Relaxed point defects in CdMgTe2 (I-42d)

Each is one defect in a periodic cell, named by the atoms that it adds and removes. Nearby atoms may have rearranged, and its site needn't be the most stable one. Unless it was free, the lattice is the bulk crystal's, which may come from another functional.

Sb in place of one Te atom (Cd32Mg32SbTe63, charge -1), relaxed in r2SCAN+rVV10:
128
Lattice="12.9431 12.9431 0 -12.9431 12.9431 0 0 12.9431 12.9767" pbc="T T T"
Mg -3.199 3.248 0.003
Cd -0.011 6.434 0.009
Mg 3.234 9.703 0.001
Mg 9.714 9.722 0.007
Cd 6.48 12.95 0.005
Mg -9.719 16.167 0.004
Cd -6.472 19.414 0.009
Cd -0.001 19.424 0.001
Cd -12.838 13.056 0.119
Te -4.809 8.091 1.621
Te 1.663 8.08 1.616
Te -8.126 11.315 1.637
Te -1.663 11.325 1.626
Te 4.811 11.327 1.623
Sb -11.181 14.568 1.623
Te -4.823 14.562 1.617
Te 1.66 14.564 1.617
Te 8.146 14.567 1.618
Te -8.116 17.813 1.615
Te -1.667 17.801 1.623
Te 4.811 17.803 1.627
Te -4.806 21.041 1.615
Te 1.657 21.048 1.616
Te -1.662 24.279 1.598
Te -1.664 4.858 1.653
Cd -12.828 16.093 3.138
Mg -3.232 6.472 3.238
Cd -6.475 9.706 3.234
Cd 0.006 9.696 3.241
Mg -3.248 12.947 3.239
Mg 3.237 12.946 3.245
Mg -9.726 12.967 3.241
Cd -6.499 16.172 3.249
Cd -0.004 16.181 3.247
Cd 6.482 16.175 3.24
Mg -3.241 19.425 3.247
Mg 3.228 19.428 3.237
Cd -0.016 22.686 3.227
Mg -3.2 25.89 3.242
Mg -9.715 19.387 3.251
Cd -6.466 22.647 3.25
Te -1.606 27.49 4.848
Te -1.626 8.055 4.871
Te -4.862 11.373 4.868
Te 1.615 11.373 4.867
Te -8.077 14.516 4.898
Te -1.624 14.518 4.866
Te 4.854 14.522 4.867
Te -4.857 17.842 4.864
Te 1.617 17.847 4.866
Te 8.093 17.843 4.868
Te -11.35 17.857 4.876
Te -8.094 20.99 4.861
Te -1.615 20.996 4.86
Te 4.857 20.986 4.867
Te -4.852 24.322 4.858
Te 1.624 24.292 4.876
Mg 0.003 6.48 6.489
Cd -3.241 9.714 6.49
Mg -0.001 12.949 6.497
Mg -6.468 12.955 6.5
Cd -9.722 16.198 6.459
Cd -3.242 16.184 6.495
Cd 3.226 16.173 6.497
Mg -6.475 19.42 6.489
Mg -0.008 19.422 6.489
Mg 6.474 19.414 6.483
Cd -9.706 22.646 6.493
Cd 3.23 22.644 6.488
Cd -3.236 22.655 6.483
Mg -6.467 25.886 6.489
Mg -0.005 25.898 6.45
Cd -3.218 29.1 6.466
Te -1.584 11.328 8.111
Te -4.893 14.564 8.123
Te 1.568 14.564 8.125
Te -8.05 17.801 8.111
Te -1.572 17.796 8.11
Te 4.899 17.801 8.104
Te -11.376 21.042 8.119
Te -4.896 21.039 8.116
Te 1.572 21.033 8.113
Te 8.041 21.035 8.115
Te -8.053 24.277 8.107
Te -1.566 24.274 8.1
Te 4.897 24.266 8.109
Te -4.889 27.508 8.105
Te 1.572 27.507 8.099
Te -1.581 30.743 8.102
Mg 0.003 9.722 9.741
Mg -6.468 16.191 9.732
Mg 6.477 16.174 9.721
Cd -9.705 19.424 9.732
Cd -3.235 19.411 9.739
Cd 3.228 19.41 9.732
Mg -6.48 22.658 9.733
Mg -0.005 22.65 9.728
Mg 6.465 22.654 9.736
Cd -3.237 25.877 9.723
Cd 3.231 25.892 9.723
Mg -0.002 29.123 9.719
Cd -3.235 32.351 9.732
Cd -3.226 12.956 9.753
Mg -0.016 16.173 9.763
Cd -9.724 25.87 9.767
Te 1.623 17.769 11.339
Te -1.621 27.549 11.35
Te -8.076 27.555 11.327
Te -1.62 14.587 11.365
Te -4.853 17.755 11.364
Te -8.098 21.088 11.362
Te -1.614 21.077 11.359
Te 4.853 21.075 11.351
Te -11.361 24.233 11.359
Te -4.858 24.231 11.357
Te 1.619 24.226 11.351
Te 8.084 24.224 11.352
Te 4.853 27.553 11.353
Te -4.859 30.7 11.35
Te 1.613 30.699 11.351
Te -1.627 34.022 11.35
Cd -6.472 19.422 12.971
Mg -9.723 22.691 12.967
Mg -3.24 22.65 12.972
Cd -6.507 25.886 12.975
Cd -0.005 25.883 12.973
Mg -3.245 29.122 12.975
Mg 3.237 29.131 12.975

Sb in place of one Te atom (Cd32Mg32SbTe63, atomic moments summing to 0.5 μB), relaxed in r2SCAN+rVV10:
128
Lattice="12.9431 12.9431 0 -12.9431 12.9431 0 0 12.9431 12.9767" pbc="T T T"
Mg -3.204 3.229 0.009
Cd 0.014 6.438 0.018
Cd -6.475 6.473 -0.001
Mg -3.226 9.701 0.008
Mg 3.245 9.709 0
Cd 0 12.938 0.001
Cd 6.477 12.942 0.002
Cd -12.902 12.962 0.038
Mg 3.236 16.187 0.002
Sb -11.303 14.653 1.505
Te -4.813 8.091 1.628
Te 1.67 8.087 1.617
Te -1.655 11.323 1.629
Te 4.815 11.328 1.626
Te -8.188 11.397 1.625
Te -4.806 14.565 1.615
Te 1.661 14.564 1.617
Te 8.141 14.562 1.619
Te -8.094 17.835 1.623
Te -1.663 17.803 1.624
Te 4.813 17.8 1.628
Te -4.799 21.045 1.62
Te 1.658 21.041 1.614
Te -1.68 24.268 1.604
Te -1.591 4.784 1.663
Mg -3.208 6.446 3.227
Cd -6.497 9.732 3.218
Cd 0.011 9.699 3.244
Mg -3.233 12.947 3.239
Mg 3.236 12.947 3.242
Cd -6.448 16.202 3.229
Cd 0 16.178 3.24
Cd 6.476 16.17 3.24
Mg -9.709 19.406 3.247
Mg -3.232 19.427 3.244
Mg 3.226 19.418 3.234
Cd -6.473 22.64 3.246
Cd -0.028 22.656 3.212
Mg -3.237 25.87 3.241
Mg 3.227 25.927 3.333
Cd 0.092 28.993 3.329
Te -4.867 11.374 4.848
Te 4.848 21.005 4.846
Te -1.616 8.039 4.855
Te 1.622 11.368 4.864
Te -1.617 14.52 4.862
Te 4.856 14.519 4.864
Te -8.082 14.575 4.883
Te 1.618 17.844 4.863
Te 8.093 17.845 4.854
Te -11.318 17.853 4.895
Te -4.842 17.852 4.874
Te -8.09 20.982 4.866
Te -1.614 20.998 4.867
Te -4.86 24.305 4.868
Te 1.583 24.321 4.867
Te -1.651 27.44 4.906
Mg 0.001 6.482 6.496
Cd -3.246 9.695 6.463
Mg -6.467 12.948 6.487
Mg 0.002 12.945 6.485
Mg 6.471 12.942 6.486
Cd -3.226 16.181 6.488
Cd 3.232 16.172 6.484
Cd 9.693 16.185 6.496
Mg -6.467 19.423 6.494
Mg 0.001 19.419 6.483
Mg 6.477 19.429 6.466
Cd -9.706 22.641 6.485
Cd -3.242 22.644 6.49
Cd 3.233 22.647 6.48
Mg -0.02 25.887 6.521
Cd 3.235 29.16 6.53
Te -1.592 11.32 8.083
Te -4.897 14.569 8.109
Te 1.575 14.561 8.109
Te -8.027 17.819 8.141
Te -1.565 17.8 8.111
Te 4.902 17.808 8.084
Te -11.365 21.034 8.114
Te -4.893 21.033 8.126
Te 1.575 21.037 8.11
Te 8.043 21.036 8.104
Te -8.047 24.265 8.1
Te -1.582 24.25 8.131
Te 4.889 24.276 8.096
Te -4.89 27.494 8.109
Te 1.577 27.508 8.12
Te -1.575 30.743 8.103
Mg -0.012 9.707 9.712
Mg -6.458 16.184 9.749
Mg -0.001 16.169 9.739
Mg 6.493 16.195 9.698
Cd -3.23 19.407 9.738
Cd 3.241 19.406 9.723
Cd 9.71 19.415 9.725
Mg 0.001 22.64 9.75
Mg -6.479 22.655 9.734
Mg 6.463 22.651 9.722
Cd -9.723 25.861 9.731
Cd -3.241 25.877 9.743
Cd 3.239 25.886 9.74
Cd 9.702 25.87 9.723
Mg -0.007 29.127 9.733
Cd 3.235 32.371 9.749
Te -1.622 14.582 11.344
Te 4.853 21.074 11.345
Te -11.356 24.215 11.326
Te 8.079 24.222 11.345
Te -8.044 27.532 11.288
Te -4.851 30.702 11.346
Te -1.621 34.021 11.345
Te 1.638 17.739 11.356
Te -4.837 17.755 11.376
Te -8.093 21.096 11.374
Te -1.606 21.053 11.377
Te -4.853 24.213 11.368
Te 1.622 24.224 11.358
Te -1.618 27.545 11.355
Te 4.856 27.552 11.359
Te 1.615 30.699 11.355
Mg -9.584 29.137 12.931
Cd 6.496 19.434 12.97
Mg -9.738 22.682 12.964
Mg 9.706 22.655 12.967
Cd -6.47 25.895 12.966
Mg -3.233 29.13 12.97
Cd -0.006 32.361 12.971
